Relaxed crystal structures

Nd4NiGa18 (I4/mmm), relaxed in r2SCAN:
{"group": "I4/mmm", "cell": {"a": 4.361, "c": 46.307}, "sites": [["Nd", "4e", 0, 0, 0.0783], ["Nd", "4e", 0, 0, 0.3062], ["Ni", "2a", 0, 0, 0], ["Ga", "4d", 0, 0.5, 0.25], ["Ga", "4e", 0, 0, 0.1681], ["Ga", "4e", 0, 0, 0.2207], ["Ga", "4e", 0, 0, 0.3908], ["Ga", "4e", 0, 0, 0.4429], ["Ga", "8g", 0, 0.5, 0.027], ["Ga", "8g", 0, 0.5, 0.1383]]}

Nd11Ni4In9 (Cmmm), relaxed in r2SCAN:
{"group": "Cmmm", "cell": {"a": 14.802, "b": 22.176, "c": 3.762}, "sites": [["Nd", "2a", 0, 0, 0], ["Nd", "4g", 0.3133, 0, 0], ["Nd", "4i", 0, 0.1622, 0], ["Nd", "4i", 0, 0.3748, 0], ["Nd", "8p", 0.2475, 0.1692, 0], ["Ni", "8q", 0.1534, 0.3984, 0.5], ["In", "2c", 0.5, 0, 0.5], ["In", "8q", 0.102, 0.2655, 0.5], ["In", "8q", 0.1511, 0.0694, 0.5]]}

NdNiGe3 (Cmmm), relaxed in r2SCAN:
{"group": "Cmmm", "cell": {"a": 4.131, "b": 21.706, "c": 4.167}, "sites": [["Nd", "4i", 0, 0.1682, 0], ["Ni", "4j", 0, 0.3917, 0.5], ["Ge", "4i", 0, 0.4433, 0], ["Ge", "4j", 0, 0.0567, 0.5], ["Ge", "4j", 0, 0.2842, 0.5]]}

Nd5Ni6In11 (Cmmm), relaxed in r2SCAN:
{"group": "Cmmm", "cell": {"a": 14.566, "b": 14.6, "c": 4.395}, "sites": [["Nd", "2a", 0, 0, 0], ["Nd", "8q", 0.173, 0.363, 0.5], ["Ni", "4g", 0.4073, 0, 0], ["Ni", "8q", 0.1381, 0.0831, 0.5], ["In", "2c", 0.5, 0, 0.5], ["In", "4g", 0.2253, 0, 0], ["In", "4i", 0, 0.3396, 0], ["In", "4j", 0, 0.1938, 0.5], ["In", "8p", 0.1561, 0.1914, 0]]}

Nd3Ni6Ga2 (Im-3m), relaxed in r2SCAN:
{"group": "Im-3m", "cell": {"a": 8.999}, "sites": [["Nd", "12e", 0.2915, 0, 0], ["Ni", "24h", 0, 0.3345, 0.3345], ["Ga", "8c", 0.25, 0.25, 0.25]]}

NdNiGa2 (Cmmm), relaxed in r2SCAN:
{"group": "Cmmm", "cell": {"a": 4.175, "b": 17.401, "c": 4.158}, "sites": [["Nd", "4i", 0, 0.358, 0], ["Ni", "4j", 0, 0.0724, 0.5], ["Ga", "2a", 0, 0, 0], ["Ga", "2c", 0.5, 0, 0.5], ["Ga", "4j", 0, 0.2092, 0.5]]}

NdNiGa2 (Cmmm), relaxed in BEEF-vdW:
{"group": "Cmmm", "cell": {"a": 4.227, "b": 17.693, "c": 4.179}, "sites": [["Nd", "4i", 0, 0.3584, 0], ["Ni", "4j", 0, 0.0736, 0.5], ["Ga", "2a", 0, 0, 0], ["Ga", "2c", 0.5, 0, 0.5], ["Ga", "4j", 0, 0.2092, 0.5]]}

NdNiSn (Pnma), relaxed in r2SCAN:
{"group": "Pnma", "cell": {"a": 7.492, "b": 4.571, "c": 7.597}, "sites": [["Nd", "4c", -0.021, 0.25, 0.1968], ["Ni", "4c", 0.1875, 0.25, 0.5824], ["Sn", "4c", 0.3153, 0.25, 0.9089]]}

NdNiGe (Pnma), relaxed in r2SCAN:
{"group": "Pnma", "cell": {"a": 7.264, "b": 4.329, "c": 7.266}, "sites": [["Nd", "4c", -0.0133, 0.25, 0.2032], ["Ni", "4c", 0.1872, 0.25, 0.5812], ["Ge", "4c", 0.3074, 0.25, 0.9101]]}

NdNi2Al3 (P6/mmm), relaxed in r2SCAN:
{"group": "P6/mmm", "cell": {"a": 5.316, "c": 4.002}, "sites": [["Nd", "1a", 0, 0, 0], ["Ni", "2c", "1/3", "2/3", 0], ["Al", "3g", 0.5, 0, 0.5]]}

NdNiSi2 (Cmcm), relaxed in r2SCAN:
{"group": "Cmcm", "cell": {"a": 4.139, "b": 16.405, "c": 4.046}, "sites": [["Nd", "4c", 0, 0.1069, 0.25], ["Ni", "4c", 0, 0.3185, 0.25], ["Si", "4c", 0, 0.459, 0.25], ["Si", "4c", 0, 0.7501, 0.25]]}
